Relaxed structures from a DFT study of the reaction O-H* + MoO2Cl2 → O-MoO2Cl* + HCl (first ligand exchange) on hydroxylated β-Ga2O3(010), with 5.8 terminal OH and 5.8 bridging OH per nm²

They can include metastable forms and reference structures, such as a clean host or a free molecule. Learned potentials proposed many of the starting structures, and made any amorphous part.

A slab (ClGa48H31MoO90), relaxed in r2SCAN+rVV10 with the first 64 atoms held:
171
Lattice="11.595 0 0 -2.9132 11.8541 0 0 0 27.5" pbc="T T F"
H 0.086 2.013 6
H 5.876 2.017 6.003
H 3.481 5.823 6.08
H 9.279 5.826 6.08
H 0.776 6.104 6.14
H 6.575 6.106 6.142
H 3.143 9.469 6.338
H 8.938 9.467 6.337
O 2.661 6.245 6.365
O 8.458 6.245 6.366
O -0.102 5.953 6.536
O 5.697 5.956 6.537
O 2.764 10.25 6.752
O 8.56 10.249 6.751
O -0.211 1.915 6.909
O 5.583 1.913 6.912
H -0.789 7.461 7.334
H 5.008 7.463 7.335
H 4.661 0.448 7.402
H 10.461 0.448 7.402
H -1.98 11.414 7.382
H 3.818 11.414 7.382
H 4.384 3.201 7.571
H 10.173 3.206 7.567
Ga 0.117 4.928 8.009
Ga 5.914 4.929 8.009
Ga 2.827 6.977 7.999
Ga 8.624 6.977 8
O 1.466 0.061 8.066
O 7.263 0.061 8.067
O -1.32 7.886 8.054
O 4.477 7.888 8.054
O 1.3 11.826 8.139
O 7.098 11.827 8.137
O 1.547 3.789 8.156
O 7.344 3.789 8.156
O 4.306 3.982 8.152
O 10.102 3.982 8.155
O 1.374 8.075 8.207
O 7.172 8.075 8.207
Ga 1.709 9.922 8.244
Ga 7.506 9.922 8.243
Ga 1.116 1.959 8.26
Ga 6.912 1.959 8.261
Ga 2.921 4.041 9.534
Ga 8.717 4.042 9.535
Ga 4.236 1.048 9.645
Ga 10.034 1.049 9.644
O 2.686 2.036 9.598
O 8.483 2.036 9.598
O 0.06 5.902 9.586
O 5.857 5.903 9.587
O 2.857 5.961 9.554
O 8.654 5.961 9.555
Ga -0.029 7.827 9.558
Ga 5.768 7.827 9.558
O 0.17 9.835 9.603
O 5.967 9.835 9.604
Ga -1.381 10.825 9.586
Ga 4.416 10.825 9.586
O 2.834 9.941 9.747
O 8.632 9.941 9.747
O 0.026 1.931 9.768
O 5.823 1.93 9.769
O -1.294 7.881 11.04
O 4.512 7.878 11.041
O 7.337 3.849 11.133
O 1.541 3.852 11.135
O 4.142 3.987 11.068
O 9.947 3.979 11.052
Ga -0.033 4.839 11.073
Ga 5.757 4.841 11.077
Ga 2.901 7.008 11.062
Ga 8.699 6.997 11.076
O 1.33 8.013 11.129
O 7.131 8.007 11.141
O -1.406 11.823 11.147
O 4.277 0.048 11.186
O 10.072 0.048 11.188
Ga 1.329 1.881 11.217
Ga 7.121 1.872 11.222
Ga 1.551 9.992 11.21
Ga 7.346 9.99 11.212
O 4.397 11.818 11.158
O 2.773 2.065 12.643
Ga 8.778 4.039 12.562
Ga 2.982 4.057 12.604
O 0.033 5.901 12.576
O 5.839 5.887 12.592
O 8.607 5.949 12.594
O 2.803 5.977 12.583
Ga -0.118 7.817 12.558
Ga 5.687 7.809 12.563
O 0.09 9.798 12.633
O 5.898 9.8 12.646
Ga 4.349 1.071 12.724
Ga 10.145 1.057 12.735
O 0.16 1.931 12.748
O 5.962 1.94 12.747
O 8.571 2.064 12.665
O 2.72 9.929 12.732
O 8.506 9.933 12.743
Ga -1.478 10.803 12.685
Ga 4.325 10.809 12.709
O 10.087 4.008 14.029
O -1.417 7.822 14.01
O 4.407 7.865 14.011
O 4.204 4.058 14.096
Ga 0.066 4.906 14.11
Ga 5.823 4.873 14.12
Ga 8.591 6.933 14.145
Ga 2.815 7.01 14.094
O 1.25 7.986 14.134
O 4.293 0.017 14.229
Ga 1.424 1.894 14.224
O 1.606 3.912 14.164
O 7.411 3.908 14.187
O 7.056 7.942 14.168
Ga 1.45 9.962 14.219
Ga 7.245 9.956 14.231
O -1.422 11.816 14.222
O 10.074 0.034 14.261
Ga 7.209 1.894 14.262
O 4.368 11.828 14.26
Ga 8.967 3.994 15.511
Ga 5.508 7.847 15.534
Ga -0.333 7.878 15.524
O 2.811 2.103 15.552
O 8.623 2.159 15.617
O 0.194 6.002 15.637
O 5.912 5.96 15.627
O 0.029 9.711 15.597
O 5.844 9.691 15.58
O 5.846 1.967 15.664
Ga 3.06 3.986 15.665
O 8.698 5.867 15.685
O 2.802 6.003 15.675
O 2.739 9.892 15.733
Ga 4.241 1.014 15.791
Ga 10.048 1.03 15.836
O 0.124 1.916 15.772
O 8.539 9.887 15.766
Ga -1.42 10.816 15.774
Ga 4.396 10.795 15.803
H 1.151 5.965 15.893
H 5.711 2.781 16.194
H 5.434 5.468 16.341
H 0.699 1.458 16.437
H 9.253 6.387 16.361
H 3.352 6.518 16.353
H 2.206 10.305 16.455
H 7.985 10.35 16.451
O 4.544 4.057 16.846
O 10.132 3.991 17.04
O -1.442 7.548 16.974
O 4.423 7.537 17.013
O 1.593 4.059 17.078
H -2.002 8.299 17.196
O 1.525 0.016 17.254
O 1.51 11.828 17.258
O 7.305 11.773 17.255
H 4.067 8.319 17.443
O 4.567 11.52 17.436
H 6.678 0.116 17.726
H 6.426 11.649 17.659
H 0.646 11.73 17.687
H 4.301 4.043 17.777
H -2.182 11.764 17.799
Mo 0.073 3.894 17.937
O 0.107 2.434 18.772
Cl 0.054 5.517 19.496

A slab (ClGa48H31MoO90), relaxed in r2SCAN+rVV10 with the first 64 atoms held:
171
Lattice="11.595 0 0 -2.9132 11.8541 0 0 0 27.5" pbc="T T F"
H 0.086 2.013 6
H 5.876 2.017 6.003
H 3.481 5.823 6.08
H 9.279 5.826 6.08
H 0.776 6.104 6.14
H 6.575 6.106 6.142
H 3.143 9.469 6.338
H 8.938 9.467 6.337
O 2.661 6.245 6.366
O 8.458 6.245 6.366
O -0.102 5.953 6.536
O 5.697 5.956 6.538
O 2.764 10.25 6.752
O 8.56 10.249 6.75
O -0.211 1.915 6.909
O 5.583 1.913 6.912
H -0.789 7.461 7.334
H 5.008 7.463 7.335
H 4.661 0.448 7.402
H 10.461 0.448 7.402
H -1.98 11.414 7.382
H 3.818 11.414 7.382
H 4.384 3.201 7.571
H 10.173 3.206 7.567
Ga 0.117 4.928 8.009
Ga 5.914 4.929 8.009
Ga 2.827 6.977 7.999
Ga 8.624 6.977 8
O 1.466 0.061 8.066
O 7.262 0.062 8.067
O -1.32 7.886 8.054
O 4.476 7.888 8.054
O 1.3 11.826 8.138
O 7.098 11.827 8.137
O 1.547 3.789 8.156
O 7.344 3.789 8.156
O 4.306 3.982 8.152
O 10.102 3.982 8.155
O 1.374 8.075 8.206
O 7.172 8.075 8.206
Ga 1.709 9.922 8.244
Ga 7.506 9.922 8.244
Ga 1.116 1.959 8.26
Ga 6.912 1.959 8.261
Ga 2.921 4.041 9.534
Ga 8.717 4.042 9.535
Ga 4.236 1.048 9.644
Ga 10.034 1.049 9.644
O 2.686 2.036 9.598
O 8.483 2.036 9.598
O 0.06 5.902 9.586
O 5.857 5.903 9.587
O 2.857 5.961 9.554
O 8.654 5.961 9.554
Ga -0.03 7.827 9.558
Ga 5.768 7.827 9.558
O 0.17 9.834 9.603
O 5.967 9.835 9.604
Ga -1.381 10.825 9.586
Ga 4.416 10.825 9.586
O 2.834 9.941 9.747
O 8.632 9.941 9.747
O 0.026 1.931 9.768
O 5.823 1.93 9.769
O 4.147 3.982 11.049
O -1.289 7.881 11.04
O 4.504 7.882 11.041
O 7.34 3.847 11.134
O 1.537 3.851 11.133
O 9.944 3.979 11.061
Ga -0.042 4.844 11.078
Ga 5.765 4.834 11.066
Ga 2.895 7.006 11.066
Ga 8.7 7.003 11.067
O 1.328 8.014 11.138
O 7.13 8.012 11.137
O 10.076 0.047 11.187
O 4.275 0.052 11.191
Ga 1.326 1.871 11.224
Ga 7.13 1.871 11.216
Ga 1.546 9.996 11.212
Ga 7.35 9.993 11.213
O -1.403 11.817 11.156
O 4.396 11.812 11.155
O 8.575 2.047 12.646
Ga 2.965 4.049 12.554
Ga 8.792 4.041 12.598
O 0.034 5.893 12.59
O 5.838 5.895 12.573
O 2.81 5.968 12.587
O 8.612 5.964 12.581
Ga -0.12 7.819 12.567
Ga 5.679 7.811 12.553
O 0.097 9.815 12.645
O 5.894 9.789 12.648
Ga 4.35 1.07 12.734
Ga 10.157 1.064 12.731
O 0.172 1.931 12.749
O 5.97 1.922 12.742
O 2.772 2.065 12.664
O 2.707 9.934 12.743
O 8.512 9.942 12.743
Ga -1.474 10.821 12.717
Ga 4.323 10.798 12.702
O 4.265 4.015 13.998
O 4.392 7.838 14.034
O -1.407 7.885 14.008
O 7.437 3.895 14.148
O 10.035 4.002 14.074
Ga 5.878 4.835 14.065
Ga 0.027 4.876 14.116
Ga 2.787 6.982 14.116
Ga 8.623 6.969 14.112
O 1.237 7.957 14.148
O 10.077 0.026 14.247
Ga 7.24 1.866 14.229
O 1.615 3.917 14.182
O 7.058 7.956 14.156
Ga 1.44 9.973 14.227
Ga 7.26 9.97 14.234
O 4.284 0.052 14.269
Ga 1.41 1.906 14.275
O -1.424 11.838 14.267
O 4.371 11.797 14.254
Ga 3.184 4.02 15.501
Ga -0.305 7.862 15.533
Ga 5.559 7.856 15.478
O 5.845 2.02 15.608
O 8.582 2.115 15.603
O 2.812 2.189 15.649
Ga 8.891 3.991 15.639
O 5.89 5.91 15.578
O 8.696 5.934 15.634
O 0.104 5.967 15.617
O 0.058 9.708 15.59
O 5.842 9.687 15.603
O 0.037 1.966 15.668
O 2.834 5.919 15.653
O 2.758 9.841 15.72
O 8.549 9.905 15.744
Ga 10.023 1.02 15.816
Ga 4.25 1.058 15.831
Ga -1.391 10.812 15.817
Ga 4.387 10.793 15.812
H -0.088 2.775 16.208
H -0.37 5.488 16.339
H 9.189 6.451 16.342
H 6.235 2.408 16.405
H 3.376 6.333 16.357
H 2.225 10.198 16.463
H 8.014 10.32 16.466
O 10.333 4.029 16.868
O 4.342 4.22 17.008
O -1.353 7.531 17.02
O 7.238 4.122 17.115
O 4.729 7.316 17.119
O 4.489 0.054 17.309
O 7.317 11.822 17.27
Mo 6.193 5.476 17.44
H -1.78 8.284 17.438
O 4.517 11.543 17.437
O -1.195 11.569 17.433
H 0.908 0.147 17.728
H 0.702 11.745 17.707
H 6.45 11.685 17.688
H 4.007 3.847 17.831
H 10.07 4.028 17.793
H 4.647 7.969 17.823
H 3.652 11.832 17.759
O 7.251 6.696 17.917
Cl 5.299 5.139 19.558

A slab (ClGa48H31MoO90), relaxed in r2SCAN+rVV10 with the first 64 atoms held:
171
Lattice="11.595 0 0 -2.9132 11.8541 0 0 0 27.5" pbc="T T F"
H 0.086 2.013 6
H 5.876 2.017 6.003
H 3.481 5.823 6.08
H 9.279 5.826 6.08
H 0.776 6.104 6.14
H 6.575 6.106 6.142
H 3.143 9.469 6.338
H 8.938 9.467 6.337
O 2.661 6.245 6.365
O 8.458 6.245 6.366
O -0.102 5.953 6.536
O 5.697 5.956 6.537
O 2.764 10.25 6.752
O 8.56 10.249 6.751
O -0.211 1.915 6.909
O 5.583 1.913 6.912
H -0.789 7.461 7.334
H 5.008 7.463 7.335
H 4.661 0.448 7.402
H 10.461 0.448 7.402
H -1.98 11.414 7.382
H 3.818 11.414 7.382
H 4.384 3.201 7.571
H 10.173 3.206 7.567
Ga 0.117 4.928 8.009
Ga 5.914 4.929 8.009
Ga 2.827 6.977 7.999
Ga 8.624 6.977 8
O 1.466 0.061 8.066
O 7.263 0.061 8.067
O -1.32 7.886 8.054
O 4.477 7.888 8.054
O 1.3 11.826 8.139
O 7.098 11.827 8.137
O 1.547 3.789 8.156
O 7.344 3.789 8.156
O 4.306 3.982 8.152
O 10.102 3.982 8.155
O 1.374 8.075 8.207
O 7.172 8.075 8.207
Ga 1.709 9.922 8.244
Ga 7.506 9.922 8.243
Ga 1.116 1.959 8.26
Ga 6.912 1.959 8.261
Ga 2.921 4.041 9.534
Ga 8.717 4.042 9.535
Ga 4.236 1.048 9.645
Ga 10.034 1.049 9.644
O 2.686 2.036 9.598
O 8.483 2.036 9.598
O 0.06 5.902 9.586
O 5.857 5.903 9.587
O 2.857 5.961 9.554
O 8.654 5.961 9.555
Ga -0.029 7.827 9.558
Ga 5.768 7.827 9.558
O 0.17 9.835 9.603
O 5.967 9.835 9.604
Ga -1.381 10.825 9.586
Ga 4.416 10.825 9.586
O 2.834 9.941 9.747
O 8.632 9.941 9.747
O 0.026 1.931 9.768
O 5.823 1.93 9.769
O 4.151 3.975 11.047
O 4.508 7.885 11.039
O 1.541 3.846 11.122
O 7.334 3.851 11.134
O 9.941 3.982 11.051
Ga -0.037 4.834 11.061
Ga 5.757 4.842 11.073
Ga 2.896 7.013 11.059
Ga 8.704 7.002 11.078
O -1.284 7.876 11.059
O 1.33 8.015 11.141
O 7.133 8.015 11.137
O 4.276 0.044 11.186
O 10.071 0.047 11.189
Ga 1.33 1.867 11.216
Ga 7.123 1.868 11.222
Ga 1.549 9.987 11.217
Ga 7.352 9.993 11.213
O -1.404 11.812 11.156
O 4.397 11.812 11.16
O 2.777 2.059 12.648
Ga 2.975 4.04 12.554
Ga 8.763 4.052 12.56
O 0.057 5.891 12.565
O 5.851 5.91 12.574
O 2.826 5.958 12.566
O 8.619 5.972 12.603
Ga -0.126 7.813 12.607
Ga 5.688 7.821 12.55
O 0.093 9.799 12.648
Ga 4.35 1.061 12.729
Ga 10.142 1.072 12.729
O 0.161 1.93 12.729
O 5.964 1.923 12.745
O 8.563 2.065 12.66
O 5.892 9.796 12.654
O 8.513 9.928 12.75
Ga -1.472 10.81 12.711
Ga 4.321 10.816 12.721
O 2.709 9.943 12.751
O 10.058 4 14.004
O 4.28 4.052 14.002
O 4.391 7.834 14.022
O 1.619 3.878 14.136
Ga 0.058 4.853 14.055
Ga 5.878 4.921 14.109
Ga 2.809 6.96 14.098
O -1.339 7.79 14.104
Ga 1.399 1.891 14.245
O 7.412 3.918 14.174
Ga 8.645 6.964 14.16
O 1.264 7.942 14.159
O 7.064 7.937 14.17
Ga 1.434 9.965 14.235
Ga 7.253 9.97 14.234
O 4.262 0.043 14.254
O 10.06 0.042 14.252
Ga 7.197 1.896 14.258
O -1.452 11.835 14.251
O 4.373 11.829 14.271
Ga 3.221 3.963 15.513
Ga 8.981 4.006 15.524
Ga 5.534 7.861 15.488
O 0.005 1.976 15.629
O 5.786 1.996 15.626
O 2.774 2.155 15.626
O 8.558 2.176 15.64
O 0.137 5.848 15.641
O 2.711 5.858 15.645
O 0.02 9.724 15.552
O 5.842 9.693 15.576
O 8.611 5.879 15.688
O 5.813 5.978 15.655
Ga -0.181 7.852 15.679
O 2.731 9.942 15.742
Ga 4.197 1.016 15.831
Ga 9.989 1.038 15.82
H 1.733 5.864 15.848
O 8.523 9.91 15.756
Ga -1.418 10.811 15.803
Ga 4.395 10.8 15.827
H -0.011 2.723 16.252
H 5.864 2.664 16.323
H -0.379 5.337 16.331
H 5.299 5.451 16.334
H 9.172 6.419 16.356
H 2.191 10.38 16.45
H 7.99 10.356 16.462
O 10.314 4.049 16.877
O 4.462 4.119 16.907
O -1.474 7.467 16.979
O 4.395 7.83 17.038
O 1.387 7.797 17.055
H -1.93 8.237 17.331
O 1.542 11.836 17.287
O 7.317 11.846 17.271
O -1.222 11.574 17.418
O 4.581 11.596 17.425
H 0.873 0.129 17.726
H 4.06 4.431 17.729
H 0.675 11.673 17.7
H 6.45 11.7 17.69
H 6.645 0.047 17.769
H 10.017 4.149 17.785
Mo 2.874 7.56 17.924
O 2.887 6.003 18.596
Cl 2.857 9.029 19.627
